Relaxed structures: Fm-3m Tl2PtCl6(100) on P63/mmc BaNiO3(11-20)

2 cells of Tl2PtCl6(100) on 2 of BaNiO3(11-20), with [010] along [0001]; the film is strained by +0.3% and −1.8% in the plane and +1.0% along its normal. The learned potential PET-MAD placed the film on the substrate, for up to three pairs of terminations. DFT then relaxed up to 6 Å on each side of the interface, with the rest of the substrate held and the rest of the film rigid, and the same atoms of each slab alone.

The interface (32 Ba, 48 Cl, 32 Ni, 96 O, 8 Pt and 16 Tl atoms), relaxed in r2SCAN+rVV10:
232
Lattice="9.5271 0 0 0 9.7264 0 0 0 57.6" pbc="T T F"
O 3.559 0.714 7.277
O 8.322 0.714 7.277
O 1.175 9.013 7.277
O 5.939 9.013 7.277
Ni 2.368 0.001 8.452
Ni 4.75 0.001 8.452
Ni 7.131 0.001 8.452
Ni 9.514 0.001 8.452
O 1.179 1.463 8.492
O 5.943 1.463 8.492
Ba 3.561 2.979 8.522
Ba 8.325 2.979 8.522
Ba 1.193 6.75 8.517
Ba 5.956 6.75 8.517
O 3.559 8.264 8.491
O 8.323 8.264 8.491
O 3.561 0.742 9.75
O 8.325 0.742 9.75
O 1.179 8.983 9.752
O 5.943 8.983 9.752
O 1.192 4.148 9.851
O 5.955 4.148 9.851
O 3.573 5.578 9.853
O 8.337 5.578 9.853
O 3.572 3.42 11.145
O 8.336 3.42 11.145
Ni 0.001 4.863 11.126
Ni 2.382 4.864 11.127
Ni 4.764 4.863 11.126
Ni 7.145 4.864 11.127
O 1.192 6.306 11.148
O 5.956 6.306 11.148
Ba 1.184 1.584 11.267
Ba 5.947 1.584 11.267
Ba 3.575 8.141 11.267
Ba 8.338 8.141 11.267
O 1.192 4.156 12.379
O 5.956 4.156 12.379
O 3.574 5.57 12.379
O 8.338 5.57 12.379
O 3.573 0.721 12.806
O 8.336 0.721 12.806
O 1.191 9.005 12.806
O 5.954 9.005 12.806
Ni 0 0 14.055
Ni 2.382 0 14.055
Ni 4.763 0 14.055
Ni 7.145 0 14.055
O 1.191 1.442 14.055
O 5.954 1.442 14.055
Ba 3.573 3.242 14.055
Ba 8.336 3.242 14.055
Ba 1.191 6.484 14.055
Ba 5.954 6.484 14.055
O 3.573 8.284 14.055
O 8.336 8.284 14.055
O 3.573 0.721 15.304
O 8.336 0.721 15.304
O 1.191 9.005 15.304
O 5.954 9.005 15.304
O 1.191 4.142 15.614
O 5.954 4.142 15.614
O 3.573 5.584 15.614
O 8.336 5.584 15.614
Ba 1.191 1.621 16.863
Ba 5.954 1.621 16.863
O 3.573 3.421 16.863
O 8.336 3.421 16.863
Ni 0 4.863 16.863
Ni 2.382 4.863 16.863
Ni 4.763 4.863 16.863
Ni 7.145 4.863 16.863
O 1.191 6.305 16.863
O 5.954 6.305 16.863
Ba 3.573 8.105 16.863
Ba 8.336 8.105 16.863
O 1.191 4.142 18.112
O 5.954 4.142 18.112
O 3.573 5.584 18.112
O 8.336 5.584 18.112
O 3.573 0.721 18.422
O 8.336 0.721 18.422
O 1.191 9.005 18.422
O 5.954 9.005 18.422
Ni 0 0 19.671
Ni 2.382 0 19.671
Ni 4.763 0 19.671
Ni 7.145 0 19.671
O 1.191 1.442 19.671
O 5.954 1.442 19.671
Ba 3.573 3.242 19.671
Ba 8.336 3.242 19.671
Ba 1.191 6.484 19.671
Ba 5.954 6.484 19.671
O 3.573 8.284 19.671
O 8.336 8.284 19.671
O 3.573 0.721 20.92
O 8.336 0.721 20.92
O 1.191 9.005 20.92
O 5.954 9.005 20.92
O 1.191 4.142 21.23
O 5.954 4.142 21.23
O 3.573 5.584 21.23
O 8.336 5.584 21.23
Ba 1.191 1.621 22.479
Ba 5.954 1.621 22.479
O 3.573 3.421 22.479
O 8.336 3.421 22.479
Ni 0 4.863 22.479
Ni 2.382 4.863 22.479
Ni 4.763 4.863 22.479
Ni 7.145 4.863 22.479
O 1.191 6.305 22.479
O 5.954 6.305 22.479
Ba 3.573 8.105 22.479
Ba 8.336 8.105 22.479
O 1.191 4.142 23.727
O 5.954 4.142 23.727
O 3.573 5.584 23.727
O 8.336 5.584 23.727
O 3.608 0.701 24.118
O 8.371 0.709 24.114
O 1.225 9.025 24.119
O 5.99 9.018 24.113
O 5.986 1.434 25.348
Ba 3.56 3.267 25.273
Ba 8.346 3.276 25.277
Ba 1.188 6.461 25.276
Ba 5.937 6.453 25.271
Ni 0.035 0.006 25.367
Ni 2.416 0 25.37
Ni 7.18 0.002 25.361
O 1.229 1.439 25.351
O 3.606 8.288 25.352
O 8.373 8.296 25.351
Ni 4.798 9.721 25.366
O 3.613 0.704 26.633
O 8.365 0.715 26.629
O 1.221 9.023 26.633
O 5.994 9.016 26.63
O 1.112 4.13 26.746
O 5.925 4.109 26.747
O 3.54 5.592 26.741
O 8.27 5.628 26.748
Ba 5.964 1.837 28.004
Ba 1.212 1.873 28.048
O 3.517 3.396 27.997
O 8.286 3.434 28.008
Ni 4.706 4.847 28.029
Ni 2.329 4.863 28.029
Ni 7.093 4.873 28.011
Ni 9.482 4.88 28.031
O 1.149 6.33 27.999
O 5.891 6.306 27.994
Ba 3.563 7.846 28.036
Ba 8.316 7.901 28.016
O 5.914 4.136 29.211
O 1.139 4.187 29.207
O 3.513 5.536 29.201
O 8.277 5.607 29.21
Cl 9.272 1.951 30.939
Cl 5.149 7.225 30.971
Tl 7.249 4.638 31.252
Tl 2.427 9.415 31.446
Cl 2.37 2.084 33.092
Cl 2.516 7.073 33.115
Pt 0.039 2.063 33.273
Cl 0.126 4.384 33.339
Cl 4.79 4.789 33.328
Pt 4.849 7.112 33.288
Cl 4.8 9.444 33.307
Cl 0.066 9.456 33.282
Cl 7.263 2.07 33.502
Cl 7.151 7.111 33.513
Cl 0.21 2.093 35.585
Cl 4.675 7.064 35.615
Tl 2.447 4.593 35.698
Tl 7.193 4.591 35.689
Tl 2.444 9.436 35.831
Tl 7.19 9.451 35.814
Cl 4.788 2.159 35.874
Cl 0.081 7.017 35.875
Cl 7.148 2.102 38.199
Cl 2.487 2.207 38.202
Pt 4.817 2.157 38.201
Cl 4.867 4.492 38.2
Cl 9.525 4.686 38.204
Pt 0.053 7.021 38.201
Cl 2.385 6.966 38.199
Cl 7.25 7.07 38.202
Cl 0.104 9.355 38.2
Cl 4.762 9.549 38.204
Cl 4.816 2.159 40.528
Cl 0.052 7.022 40.528
Tl 2.429 4.59 40.648
Tl 7.194 4.593 40.649
Tl 2.431 9.456 40.649
Tl 7.193 9.454 40.648
Cl 0.051 2.156 40.771
Cl 4.815 7.02 40.771
Cl 2.385 2.102 43.096
Pt 0.053 2.157 43.098
Cl 7.25 2.207 43.099
Cl 0.104 4.492 43.097
Cl 4.762 4.686 43.101
Pt 4.817 7.021 43.098
Cl 7.148 6.966 43.096
Cl 2.487 7.07 43.099
Cl 4.867 9.355 43.097
Cl 9.525 9.549 43.101
Cl 0.049 2.159 45.432
Cl 4.813 7.022 45.432
Tl 2.435 4.595 45.533
Tl 7.198 9.458 45.533
Tl 7.192 4.59 45.595
Tl 2.429 9.453 45.595
Cl 4.819 2.158 45.719
Cl 0.055 7.021 45.719
Cl 7.146 2.132 48.049
Cl 2.483 2.165 48.035
Cl 4.816 4.484 48.043
Cl 0.04 4.684 48.029
Cl 2.382 6.995 48.049
Cl 7.246 7.029 48.035
Cl 0.053 9.347 48.043
Cl 4.803 9.547 48.029
Pt 4.813 2.153 48.058
Pt 0.05 7.016 48.058
Tl 2.413 4.566 50.079
Tl 7.176 9.429 50.079
Cl 4.805 2.149 50.394
Cl 0.042 7.012 50.394

The strained slab of Fm-3m Tl2PtCl6(100) alone (48 Cl, 8 Pt and 16 Tl atoms), relaxed in r2SCAN+rVV10:
72
Lattice="9.5271 0 0 0 9.7264 0 0 0 33.6" pbc="T T F"
Cl 0.023 2.157 7.074
Cl 4.785 7.019 7.075
Tl 7.167 4.587 7.446
Tl 2.405 9.452 7.446
Cl 2.354 2.135 9.419
Pt 0.027 2.161 9.401
Cl 7.226 2.187 9.426
Cl 0.041 4.489 9.421
Cl 4.775 4.696 9.43
Pt 4.789 7.024 9.401
Cl 7.117 6.998 9.42
Cl 2.462 7.051 9.427
Cl 4.804 9.351 9.422
Cl 0.012 9.56 9.429
Cl 0.03 2.166 11.736
Cl 4.794 7.028 11.737
Tl 2.408 4.597 11.874
Tl 7.174 4.599 11.92
Tl 2.411 9.462 11.92
Tl 7.172 9.46 11.874
Cl 4.792 2.165 12.026
Cl 0.029 7.028 12.026
Cl 7.126 2.112 14.35
Cl 2.464 2.217 14.353
Pt 4.794 2.167 14.352
Cl 4.845 4.501 14.351
Cl 9.502 4.696 14.355
Pt 0.03 7.03 14.352
Cl 2.362 6.975 14.35
Cl 7.228 7.08 14.353
Cl 0.081 9.364 14.351
Cl 4.739 9.559 14.355
Cl 4.793 2.169 16.68
Cl 0.029 7.032 16.68
Tl 2.406 4.6 16.799
Tl 7.172 4.602 16.801
Tl 2.408 9.466 16.801
Tl 7.17 9.463 16.799
Cl 0.029 2.166 16.922
Cl 4.792 7.029 16.922
Cl 2.362 2.112 19.247
Pt 0.03 2.167 19.25
Cl 0.081 4.501 19.248
Pt 4.794 7.03 19.25
Cl 7.126 6.975 19.247
Cl 4.845 9.364 19.248
Cl 7.228 2.217 19.25
Cl 4.739 4.696 19.253
Cl 2.464 7.08 19.25
Cl 9.502 9.559 19.253
Cl 0.027 2.168 21.584
Cl 4.79 7.032 21.584
Tl 2.412 4.604 21.684
Tl 7.17 4.6 21.746
Tl 2.406 9.463 21.746
Tl 7.176 9.467 21.684
Cl 4.796 2.168 21.871
Cl 0.032 7.031 21.871
Cl 7.124 2.141 24.2
Cl 2.46 2.175 24.187
Pt 4.79 2.163 24.209
Cl 4.794 4.494 24.195
Cl 0.017 4.694 24.18
Pt 0.027 7.026 24.209
Cl 2.36 7.005 24.2
Cl 7.224 7.038 24.187
Cl 0.03 9.357 24.195
Cl 4.781 9.557 24.18
Tl 2.39 4.575 26.23
Tl 7.154 9.439 26.23
Cl 4.782 2.159 26.546
Cl 0.019 7.022 26.546
